SrPb2O2Br2 (C2/m)

This crystal was derived from SrPb2O2Cl2 (C2/m; itself a constructed crystal) by replacing Cl by Br.

How was it computed?
Structure relaxed by r2SCAN+rVV10 in our DFT code. Also run on that structure: the hybrid HSE06 (our DFT code). Relaxed separately: rVV10 (our DFT code).

Computing times, on virtual CPUs of a shared AMD EPYC server
Method | k-points | One run
r2SCAN+rVV10 (our DFT code) | 7×7×7 | 98 s on 1 CPU
rVV10 (our DFT code) | 7×7×7 | 49 s on 1 CPU
r2SCAN (our DFT code) | 7×7×7 | 51 s on 1 CPU
mTASK (VASP) | 7×7×7 | not given
HSE06 (our DFT code) | 4×4×4 | 36 s on 2 CPUs
CAM-B3LYP (our DFT code) | 4×4×4 | 54 s on 2 CPUs
One run is the wall time to compute the 7-atom cell from scratch, at fixed geometry with those k-points, plus any analysis of its bands, orbitals and charges, which differs between methods.

Spin-orbit coupling is left out of the properties listed below, though the crystal holds Pb. The formation energy's elemental references include the Br2 molecule.

What does the calculation predict?
Band gap (eV): r2SCAN+rVV10 gives 2.78, HSE06 gives 3.38, rVV10 gives 2.22
Formation energy (eV/atom): r2SCAN+rVV10 gives −1.864, rVV10 gives −1.794
Volume per atom (Å³): r2SCAN+rVV10 gives 25.31, rVV10 gives 26.08
Bulk modulus (GPa): rVV10 gives 27
Harmonic-mean electron mass (m_e): r2SCAN+rVV10 gives 0.505, rVV10 gives 0.478

In r2SCAN+rVV10 the gap is nearly direct; the valence edge is mainly O p; the conduction edge is mainly Pb p. CAM-B3LYP typically makes a semiconductor's gap 2.5 eV too wide. The hybrid CAM-B3LYP in our DFT code disagrees on the band gap, giving 6.18 eV.

What is known of its stability?
At 0 K, r2SCAN+rVV10 finds no imaginary vibration at the zone centre.

Where are the atoms?
The crystal is monoclinic (C2/m). Its primitive cell in extended XYZ format, in Å:
7
Lattice="0 -3.964 0 -6.7011 1.982 0.2461 -1.8734 1.982 -6.6005" pbc="T T T"
O -6.18 0 -5.976
O -2.395 0 -0.379
Br -6.139 0 -1.956
Br -2.435 0 -4.398
Sr 0 0 0
Pb -3.242 -1.982 -1.369
Pb -5.333 1.982 -4.986